Relaxed structures from a DFT study of these cases:
- C on O's site with added F near the interface of amorphous HfO2 on amorphous In2O3
- C on O's site near the interface of amorphous HfO2 on amorphous In2O3

They can include metastable forms and reference structures, such as a clean host or a free molecule. Learned potentials proposed many of the starting structures, and made any amorphous part.

A periodic cell (CFHf40In52O157, charge +3), relaxed in HSE06:
251
Lattice="11 0 0 0 11 0 0 0 26.2338" pbc="T T T"
O 10.889 9.506 0.034
Hf 7.749 8.099 0.235
Hf 5.719 5.42 0.345
O 9.555 7.151 0.264
O 5.808 9.419 0.342
O 0.014 4.553 0.49
In 1.856 5.638 0.453
O 3.98 6.331 0.463
In 9.826 0.23 0.603
O 1.083 0.856 0.571
O 7.753 0.867 0.738
O 2.756 3.653 0.981
In 4.11 8.254 1.136
O 2.708 9.724 1.08
In 5.758 0.307 1.409
In 0.827 2.869 1.394
O 3.839 1.277 1.62
O 6.717 6.978 1.602
O 8.686 9.334 1.704
O 9.968 1.95 1.878
O 1.568 7.216 1.947
In 10.785 8.311 1.869
In 8.011 2.838 2.013
O 5.649 4.557 2.142
In 2.174 0.165 2.443
O 6.183 2.001 2.608
In 4.262 3.057 2.702
O 1.163 4.777 2.972
O 8.393 4.635 3.093
O 4.248 7.514 3.145
O 0.287 10.196 3.154
O 1.457 1.956 3.311
In 6.685 5.867 3.402
In 7.527 9.205 3.362
O 5.694 10.221 3.363
In 10.278 5.292 3.594
In 2.447 6.408 3.625
O 10.115 7.383 3.674
In 10.383 1.398 3.878
O 8.364 1.984 4.065
O 3.594 4.437 4.234
In 6.525 1.022 4.494
O 7.235 7.547 4.455
O 2.878 10.547 4.458
In 4.292 8.956 4.624
O 4.544 1.95 4.685
O 10.531 3.382 4.731
In 1.651 3.588 4.71
O 7.863 10.412 5.021
In 0.955 9.637 5.078
O 2.293 7.957 5.167
O 6.582 4.971 5.371
In 8.462 3.59 5.472
In 9.047 7.497 5.531
O 10.663 0.541 5.726
O 1.376 5.5 5.68
O 9.414 5.493 5.739
In 4.984 3.679 5.822
In 3.364 0.912 6.084
O 6.843 2.386 6.216
O 4.771 7.844 6.345
O 10.401 8.904 6.377
O 1.924 2.514 6.53
In 2.88 6.569 6.749
In 9.034 10.574 6.675
O 5.02 10.749 6.815
F 1.848 10.656 6.904
In 6.196 6.367 6.984
In 10.872 5.081 7.168
O 4.38 5.155 7.199
O 7.808 7.716 7.173
In 0.27 1.663 7.475
O 4.324 2.32 7.507
O 9.727 3.199 7.452
In 6.151 1.303 7.824
In 5.099 9.142 8.116
O 7.727 0.017 8.224
O 1.783 5.259 8.257
O 2.967 8.168 8.257
O 10.447 0.002 8.429
O 10.452 6.77 8.43
In 2.987 3.549 8.495
In 0.027 8.866 8.464
O 7.365 5.116 8.618
C 2.202 9.035 8.778
O 5.877 7.441 9.005
In 8.184 7.174 9.124
O 1.401 2.2 9.344
In 8.63 3.519 9.321
O 2.77 10.032 9.291
O 6.453 2.344 9.621
O 9.388 8.88 9.717
O 10.396 4.462 9.834
In 0.843 5.957 9.939
In 8.923 10.934 9.958
In 5.933 4.523 10.079
O 5.52 9.983 10.051
O 3.944 4.222 10.166
In 1.942 0.582 10.55
O 9.337 1.904 10.601
In 5.465 0.877 10.893
In 0.22 3.074 11.101
In 5.416 8.026 11.078
O 3.277 7.412 11.227
O 7.748 7.383 11.155
O 7.696 4.213 11.283
O 0.747 10.168 11.329
O 3.588 1.3 11.473
O 0.315 7.178 11.461
O 1.552 4.795 11.613
O 5.606 5.956 11.612
In 9.533 8.236 11.87
In 3.596 5.417 11.986
O 8.863 10.24 12.019
In 1.783 8.515 12.167
O 6.807 0.948 12.358
In 8.175 2.552 12.441
O 1.033 1.688 12.462
In 7.496 5.875 12.662
O 10.143 3.678 12.861
In 10.586 10.963 13.043
O 4.454 3.762 13.109
In 0.048 5.524 13.06
O 5.753 8.75 13.06
In 2.982 2.381 13.245
O 9.317 6.688 13.339
O 10.95 8.912 13.448
In 7.209 10.183 13.444
O 3.074 9.152 13.597
O 9.265 1.501 13.922
O 7.146 3.402 14.147
O 3.849 6.144 14.092
O 1.544 3.873 14.219
O 6.614 5.993 14.525
Hf 0.032 2.596 14.594
O 3.673 1.057 14.658
Hf 4.463 8.096 14.703
O 0.529 0.561 14.844
Hf 5.39 4.304 14.836
O 0.709 6.439 14.776
O 8.62 9.184 14.817
In 2.265 10.499 14.937
O 6.897 0.377 15.192
Hf 10.415 8.08 15.261
Hf 2.388 5.518 15.517
Hf 7.93 2.214 15.628
O 9.653 3.613 15.645
O 1.205 8.873 15.746
O 6.101 8.408 15.773
O 3.563 3.879 15.896
O 3.862 9.769 16.123
Hf 4.927 0.638 16.257
O 5.891 2.62 16.274
O 9.191 6.514 16.258
O 3.312 7.189 16.3
Hf 7.131 6.87 16.415
O 9.182 0.869 16.566
O 0.884 2.34 16.559
Hf 8.098 10.114 16.574
O 5.704 5.37 16.691
O 10.067 9.432 16.974
Hf 9.36 4.744 17.294
O 1.693 5.033 17.345
Hf 2.285 8.536 17.405
Hf 0.056 0.761 17.5
O 8.012 3.239 17.469
O 6.266 10.744 17.515
Hf 2.537 3.121 17.647
O 3.655 1.197 17.659
O 7.791 8.387 17.728
O 1.538 10.436 17.88
Hf 6.222 4.009 18.01
O 0.645 7.486 18.079
O 7.63 5.63 18.235
O 4.363 3.49 18.537
O 10.583 4.458 18.778
O 8.489 10.373 18.848
Hf 9.968 8.619 18.887
O 1.473 1.694 18.96
O 10.059 1.576 19.071
O 3.173 9.08 19.201
Hf 6.57 9.677 19.158
Hf 1.182 5.833 19.339
Hf 2.923 0.17 19.399
O 5.821 7.854 19.367
O 3.098 6.333 19.503
O 2.112 3.912 19.624
O 8.998 7.237 19.915
O 4.971 10.732 19.931
O 6.12 4.462 20.077
Hf 0.223 2.953 20.151
Hf 7.125 6.402 20.213
O 10.526 9.946 20.261
Hf 8.929 0.604 20.472
Hf 4.085 3.668 20.519
Hf 4.008 7.683 20.485
O 7.209 1.807 20.627
O 0.431 7.465 20.568
O 3.666 1.709 20.794
O 7.197 10.25 21.082
O 0.272 4.924 21.165
O 1.928 10.767 21.228
O 8.421 5.141 21.277
O 9.589 2.481 21.367
O 5.46 6.662 21.47
Hf 5.633 0.785 21.551
Hf 0.85 9.104 21.729
Hf 9.886 6.54 21.836
Hf 7.436 3.509 21.852
O 1.091 2.485 22.002
O 3.193 4.721 21.964
O 7.794 7.58 22.034
O 2.762 8.098 22.007
O 5.369 2.863 22.149
O 9.336 0.121 22.405
O 10.013 8.52 22.634
O 4.266 10.934 22.745
Hf 2.489 1.088 22.82
Hf 8.058 9.552 22.911
Hf 1.323 4.459 22.991
O 0.717 6.496 23.112
O 6.443 4.814 23.181
Hf 10.242 1.802 23.299
Hf 6.407 6.839 23.355
O 6.787 0.342 23.54
O 8.216 2.795 23.53
Hf 4.434 4.404 23.613
O 6.159 8.867 23.644
O 3.02 2.828 23.816
O 1.155 9.06 23.817
O 0.84 0.621 23.855
O 9.33 6.249 23.918
O 4.498 6.46 23.885
O 10.789 3.661 24.028
Hf 2.597 7.325 23.965
O 2.489 5.224 24.496
Hf 5.033 10.32 24.538
Hf 10.48 7.871 24.676
O 8.604 9.007 24.812
O 3.173 0.456 24.866
O 9.368 1.149 25.03
O 3.513 8.909 24.969
Hf 7.44 1.777 25.1
In 9.468 4.74 25.358
O 6.877 6.593 25.358
O 5.05 3.854 25.48
Hf 1.748 10.176 25.512
O 5.515 1.093 25.622
O 1.264 7.32 25.559
In 3.615 2.247 25.874
O 7.858 3.646 26.215

A periodic cell (CFHf40In52O157, charge +3), relaxed in HSE06:
251
Lattice="11 0 0 0 11 0 0 0 26.2338" pbc="T T T"
O 10.885 9.532 0.012
Hf 7.717 8.154 0.198
Hf 5.548 5.548 0.304
O 9.518 7.194 0.281
O 5.798 9.494 0.297
O 10.959 4.598 0.494
O 3.851 6.485 0.538
In 9.826 0.249 0.613
O 1.066 0.893 0.556
In 1.781 5.715 0.567
O 7.742 0.885 0.74
O 2.71 3.709 0.985
O 2.729 9.754 1.088
In 4.208 8.358 1.315
In 5.732 0.397 1.371
In 0.779 2.903 1.368
O 3.799 1.332 1.589
O 6.535 7.178 1.63
O 8.652 9.365 1.665
In 10.7 8.347 1.846
O 9.938 1.98 1.886
In 7.98 2.849 2.003
O 5.572 4.658 2.085
O 1.478 7.294 2.059
In 2.123 0.21 2.411
O 6.141 2.076 2.613
In 4.203 3.138 2.647
O 1.09 4.852 2.957
O 8.293 4.668 3.108
O 0.195 10.232 3.06
O 5.629 10.267 3.244
O 1.408 2.006 3.292
O 4.167 7.655 3.321
In 7.426 9.205 3.27
In 6.58 5.927 3.379
In 10.194 5.351 3.562
In 2.383 6.5 3.73
O 10 7.441 3.684
In 10.35 1.443 3.893
O 8.316 1.964 4.089
O 3.526 4.559 4.195
O 7.087 7.604 4.447
In 6.402 0.993 4.495
O 2.661 10.596 4.503
O 4.407 2.07 4.575
O 10.463 3.449 4.711
In 1.593 3.661 4.669
In 4.265 9.124 4.796
O 7.863 10.397 4.921
In 0.787 9.582 4.952
O 2.225 8.066 5.318
In 8.362 3.622 5.417
O 6.49 5.039 5.373
In 8.869 7.516 5.515
O 10.756 0.477 5.701
In 4.885 3.753 5.746
O 9.308 5.529 5.728
O 1.347 5.581 5.682
In 3.256 1.005 5.96
O 6.728 2.423 6.159
O 5.066 10.728 6.152
O 10.277 8.876 6.324
O 1.795 2.586 6.487
O 4.717 7.905 6.53
In 8.965 10.625 6.592
In 2.811 6.708 6.873
In 10.808 5.053 7.09
In 6.104 6.338 7.062
O 4.268 5.188 7.21
O 7.653 7.809 7.203
O 4.208 2.373 7.392
O 9.654 3.17 7.391
In 0.217 1.642 7.517
F 2.084 10.971 7.512
In 6 1.36 7.761
In 5.712 9.331 7.853
O 7.396 10.762 8.035
O 10.153 0.001 8.342
O 1.699 5.338 8.256
In 2.962 3.681 8.432
In 10.8 8.777 8.364
O 10.238 6.634 8.461
O 7.294 5.155 8.605
O 2.79 8.168 8.586
O 4.73 0 8.931
O 5.929 7.678 9.119
C 1.846 8.782 9.078
In 8.134 7.12 9.17
O 1.507 2.097 9.297
In 8.644 3.413 9.309
O 6.618 2.38 9.499
In 2.801 0.488 9.55
O 10.518 4.14 9.786
O 9.327 8.848 9.772
In 0.672 5.815 9.967
In 8.57 10.794 10.02
In 5.996 4.446 10.139
O 2.017 9.577 10.111
O 3.998 4.109 10.151
O 9.292 1.746 10.589
In 5.634 0.831 10.775
O 6.631 10.003 10.823
In 0.319 2.768 11.128
O 7.821 4.213 11.24
O 7.862 7.235 11.249
In 5.598 7.942 11.184
O 3.668 1.038 11.319
O 3.478 7.313 11.341
O 0.386 7.223 11.38
O 1.587 4.738 11.592
O 5.697 5.828 11.689
In 9.587 8.224 11.918
In 3.643 5.319 11.995
O 8.954 10.242 12.132
In 1.955 8.37 12.185
In 8.267 2.569 12.428
O 6.687 1.228 12.455
O 1.108 1.685 12.752
O 10.197 3.618 12.799
In 7.621 5.769 12.762
In 3.143 2.11 13.013
O 4.408 3.67 13.128
In 0.168 5.426 13.099
O 5.795 8.643 13.161
In 7.038 10.284 13.163
O 0.197 9.006 13.29
O 9.479 6.687 13.419
O 3.162 9.104 13.624
In 10.154 10.744 13.755
O 9.264 1.579 14.009
O 7.203 3.494 14.147
O 3.994 6.067 14.187
O 1.453 4.064 14.321
O 3.702 0.972 14.616
Hf 0.144 2.604 14.591
O 6.696 6.013 14.585
O 0.871 6.555 14.696
O 8.854 9.279 14.71
Hf 5.387 4.319 14.832
Hf 4.552 8.081 14.787
In 2.274 10.453 14.898
O 6.922 0.31 15.113
O 0.514 0.527 15.129
Hf 10.49 7.978 15.261
Hf 7.947 2.208 15.611
O 9.684 3.606 15.633
Hf 2.444 5.516 15.554
O 6.246 8.429 15.811
O 1.219 8.872 15.761
O 3.587 3.859 15.92
O 3.897 9.747 16.126
Hf 4.95 0.622 16.235
O 5.913 2.595 16.24
O 9.257 6.5 16.279
O 3.362 7.204 16.351
Hf 7.178 6.816 16.466
Hf 8.082 10.05 16.528
O 9.159 0.805 16.553
O 0.916 2.416 16.583
O 5.721 5.341 16.712
O 10.052 9.341 16.949
Hf 9.406 4.694 17.294
Hf 0.1 0.772 17.443
O 1.737 5.053 17.376
Hf 2.301 8.538 17.431
O 8.041 3.206 17.468
O 6.29 10.732 17.485
O 3.662 1.177 17.627
Hf 2.573 3.122 17.66
O 7.823 8.35 17.769
O 1.535 10.425 17.903
Hf 6.255 3.977 18.021
O 0.671 7.48 18.098
O 7.67 5.594 18.243
O 4.407 3.443 18.556
O 10.62 4.441 18.786
O 8.495 10.363 18.823
Hf 9.957 8.609 18.872
O 10.085 1.567 19.041
O 1.502 1.689 18.952
Hf 6.578 9.678 19.148
O 3.193 9.069 19.226
Hf 2.937 0.169 19.4
Hf 1.21 5.829 19.362
O 5.838 7.851 19.403
O 3.131 6.314 19.543
O 2.142 3.904 19.638
O 9.037 7.197 19.919
O 4.989 10.754 19.904
Hf 0.248 2.936 20.146
O 6.139 4.469 20.08
Hf 7.145 6.401 20.226
O 10.517 9.926 20.265
Hf 8.953 0.597 20.439
Hf 4.1 3.671 20.529
Hf 4.024 7.672 20.526
O 7.224 1.806 20.612
O 0.47 7.451 20.599
O 3.669 1.708 20.802
O 7.203 10.246 21.062
O 0.292 4.917 21.175
O 1.938 10.756 21.223
O 9.611 2.468 21.349
O 8.429 5.136 21.3
Hf 5.647 0.785 21.542
O 5.474 6.644 21.517
Hf 0.856 9.099 21.736
Hf 7.449 3.498 21.848
Hf 9.905 6.531 21.84
O 1.104 2.477 22.005
O 3.211 4.733 21.977
O 7.799 7.587 22.014
O 2.775 8.068 22.048
O 5.383 2.86 22.145
O 9.34 0.118 22.384
O 10.015 8.515 22.636
O 4.274 10.929 22.727
Hf 2.503 1.083 22.81
Hf 8.056 9.558 22.889
Hf 1.335 4.456 23.01
O 6.461 4.791 23.209
O 0.684 6.476 23.163
Hf 10.257 1.782 23.284
Hf 6.465 6.816 23.376
O 6.792 0.329 23.513
O 8.243 2.784 23.515
Hf 4.442 4.412 23.617
O 6.171 8.846 23.66
O 0.851 0.594 23.834
O 3.016 2.838 23.813
O 1.148 9.035 23.826
O 9.271 6.262 23.92
O 10.799 3.642 24.033
O 4.559 6.447 24.002
Hf 2.61 7.319 24.015
O 2.5 5.236 24.501
Hf 5.033 10.322 24.533
Hf 10.47 7.874 24.679
O 8.598 9.021 24.798
O 3.172 0.469 24.859
O 3.502 8.941 24.934
O 9.378 1.115 25.013
Hf 7.461 1.769 25.087
In 9.442 4.715 25.314
O 6.892 6.579 25.407
O 4.988 3.914 25.521
Hf 1.76 10.167 25.501
O 5.509 1.146 25.578
O 1.247 7.336 25.594
In 3.574 2.277 25.861
O 7.9 3.581 26.187

A periodic cell (Hf40In52O158), relaxed in r2SCAN:
250
Lattice="11 0 0 0 11 0 0 0 26.2338" pbc="T T T"
O 7.78 3.691 0.016
O 9.553 7.061 0.199
Hf 7.72 8.071 0.2
Hf 5.815 5.303 0.348
O 5.83 9.351 0.321
In 1.899 5.575 0.432
O 4.063 6.239 0.426
O 0.016 4.522 0.487
In 9.81 0.186 0.637
O 1.065 0.791 0.582
O 7.718 0.858 0.742
O 2.739 3.602 0.994
O 2.735 9.655 1.103
In 4.123 8.143 1.187
In 5.728 0.245 1.428
In 0.789 2.841 1.48
O 3.798 1.213 1.631
O 6.764 6.917 1.593
O 8.694 9.287 1.619
In 10.822 8.206 1.821
O 9.925 1.903 1.931
O 1.662 7.125 1.943
In 7.951 2.804 2.091
O 5.651 4.463 2.147
In 2.16 0.103 2.488
O 6.133 1.905 2.664
In 4.243 2.97 2.777
O 1.128 4.628 2.973
O 0.276 10.076 3.056
O 8.318 4.617 3.161
O 4.353 7.356 3.185
In 7.477 9.123 3.26
O 5.614 10.125 3.33
O 1.392 1.85 3.352
In 6.526 5.863 3.451
In 10.261 5.184 3.636
O 10.114 7.297 3.612
In 2.464 6.258 3.658
In 10.279 1.28 3.974
O 8.287 1.96 4.105
O 3.574 4.408 4.251
O 7.167 7.544 4.474
In 6.433 0.921 4.605
In 4.266 8.899 4.633
O 2.8 10.505 4.635
O 4.456 1.925 4.753
O 10.503 3.267 4.802
In 1.643 3.462 4.773
O 8.023 10.416 4.768
In 0.91 9.504 4.982
O 2.287 7.862 5.089
O 6.521 5.049 5.437
In 8.396 3.583 5.495
In 9.027 7.41 5.464
O 1.318 5.419 5.658
O 9.401 5.441 5.748
O 10.673 0.332 5.813
In 4.971 3.666 5.909
O 6.801 2.431 6.222
In 3.428 0.813 6.321
O 10.484 8.75 6.326
O 4.652 7.902 6.428
O 1.92 2.385 6.57
In 8.824 10.194 6.614
O 5.393 10.779 6.596
In 2.802 6.513 6.793
In 6.14 6.505 7.039
O 7.887 8.049 7.113
In 10.833 5.029 7.239
O 4.364 5.16 7.265
In 0.158 1.655 7.453
O 9.655 3.177 7.471
O 4.407 2.322 7.614
In 6.292 1.291 7.861
In 4.667 9.281 8.145
O 2.966 10.675 8.072
O 8.12 0.279 8.203
O 1.735 5.184 8.254
O 10.335 6.756 8.414
O 2.897 7.904 8.393
In 0.074 8.793 8.364
In 2.991 3.523 8.561
O 7.402 5.257 8.576
O 0.036 10.935 8.683
O 5.904 7.599 8.951
In 8.194 7.291 9.089
O 1.373 2.291 9.347
O 1.792 8.091 9.328
In 8.653 3.569 9.357
O 6.593 2.448 9.611
O 9.486 8.926 9.73
In 2.046 0.321 9.826
O 10.44 4.506 9.84
In 0.881 6.059 9.932
In 9.243 0.001 9.96
In 5.973 4.612 10.029
O 5.337 10.03 10.046
O 4.001 4.208 10.221
O 9.45 1.953 10.668
In 5.463 0.966 10.797
In 0.327 3.082 11.095
In 5.489 8.067 11.064
O 3.475 1.222 11.172
O 7.761 7.484 11.172
O 7.745 4.292 11.279
O 0.981 10.353 11.329
O 3.443 7.433 11.394
O 1.605 4.829 11.607
O 5.665 5.967 11.644
O 0.349 7.209 11.554
In 9.575 8.304 11.889
In 3.638 5.412 12.006
In 1.881 8.609 12.03
O 8.942 10.339 12.025
O 6.758 1.036 12.339
In 8.208 2.61 12.427
O 0.997 1.834 12.741
In 7.551 5.928 12.68
O 10.139 3.752 12.848
In 10.681 0.08 13.034
In 3.073 2.192 12.977
O 4.407 3.708 13.132
In 0.102 5.576 13.081
O 5.791 8.793 13.094
O 9.35 6.788 13.409
O 10.998 9.041 13.445
In 7.236 10.273 13.392
O 3.069 9.122 13.645
O 9.261 1.562 13.951
O 7.12 3.474 14.134
O 3.936 6.102 14.162
O 1.441 4.106 14.302
O 3.695 1.049 14.583
Hf 0.073 2.691 14.588
O 6.631 6.061 14.551
Hf 4.502 8.108 14.682
Hf 5.345 4.354 14.827
O 0.725 6.573 14.81
O 8.589 9.237 14.801
In 2.241 10.52 14.907
O 0.486 0.601 15.025
O 6.872 0.432 15.177
Hf 10.41 8.145 15.211
Hf 2.369 5.571 15.533
Hf 7.925 2.275 15.604
O 9.62 3.687 15.629
O 6.092 8.465 15.841
O 1.181 8.934 15.779
O 3.537 3.907 15.928
O 3.845 9.826 16.143
Hf 4.906 0.665 16.224
O 5.875 2.67 16.271
O 9.195 6.575 16.285
O 3.321 7.251 16.307
Hf 7.124 6.902 16.418
Hf 8.064 10.16 16.547
O 9.126 0.915 16.587
O 0.855 2.461 16.591
O 5.676 5.414 16.703
O 10.05 9.512 16.953
Hf 9.363 4.787 17.284
Hf 0.052 0.79 17.411
O 1.69 5.104 17.376
Hf 2.275 8.574 17.397
O 8.011 3.279 17.475
O 6.236 10.781 17.509
O 3.635 1.238 17.635
Hf 2.528 3.17 17.644
O 7.822 8.426 17.748
O 1.516 10.473 17.896
Hf 6.21 4.035 17.994
O 0.63 7.537 18.114
O 7.617 5.666 18.234
O 4.359 3.51 18.547
O 10.573 4.482 18.79
Hf 9.917 8.655 18.83
O 8.455 10.423 18.846
O 1.47 1.722 18.959
O 10.06 1.576 19.057
Hf 6.551 9.71 19.145
O 3.16 9.101 19.211
O 5.822 7.873 19.347
Hf 2.902 0.203 19.377
Hf 1.175 5.861 19.351
O 3.109 6.329 19.529
O 2.102 3.936 19.639
O 9.034 7.224 19.897
O 4.952 10.764 19.919
Hf 0.212 2.96 20.136
O 6.126 4.469 20.081
Hf 7.133 6.415 20.192
O 10.488 9.93 20.26
Hf 8.927 0.62 20.459
Hf 4.077 3.686 20.521
Hf 4.011 7.703 20.479
O 7.194 1.808 20.615
O 0.483 7.446 20.622
O 3.648 1.73 20.796
O 7.168 10.253 21.085
O 0.258 4.926 21.185
O 1.908 10.783 21.213
O 8.418 5.146 21.266
O 9.563 2.508 21.366
O 5.464 6.664 21.451
Hf 5.611 0.795 21.552
Hf 0.845 9.113 21.717
Hf 7.442 3.506 21.839
Hf 9.889 6.537 21.825
O 1.07 2.485 22
O 3.179 4.722 21.977
O 7.789 7.599 22
O 2.781 8.108 22.015
O 5.362 2.86 22.156
O 9.318 0.134 22.404
O 10.016 8.53 22.623
O 4.251 10.921 22.742
Hf 2.454 1.073 22.828
Hf 8.052 9.555 22.898
Hf 1.304 4.444 23.003
O 6.439 4.804 23.168
O 0.702 6.485 23.156
Hf 10.21 1.814 23.317
Hf 6.421 6.824 23.334
O 8.182 2.788 23.538
O 6.778 0.337 23.554
Hf 4.432 4.388 23.616
O 6.151 8.851 23.634
O 2.998 2.811 23.814
O 4.501 6.452 23.849
O 1.17 9.061 23.807
O 0.799 0.624 23.852
O 9.289 6.252 23.869
O 10.755 3.679 24.034
Hf 2.611 7.315 23.959
O 2.496 5.206 24.505
Hf 5.021 10.295 24.537
Hf 10.49 7.856 24.651
O 8.599 8.984 24.79
O 3.14 0.418 24.86
O 3.527 8.876 24.968
O 9.343 1.157 25.057
Hf 7.405 1.778 25.123
O 6.89 6.54 25.33
In 9.439 4.806 25.41
O 5.061 3.783 25.456
O 5.483 1.051 25.635
O 1.287 7.325 25.574
Hf 1.751 10.119 25.553
In 3.578 2.205 25.892
O 10.872 9.45 26.229
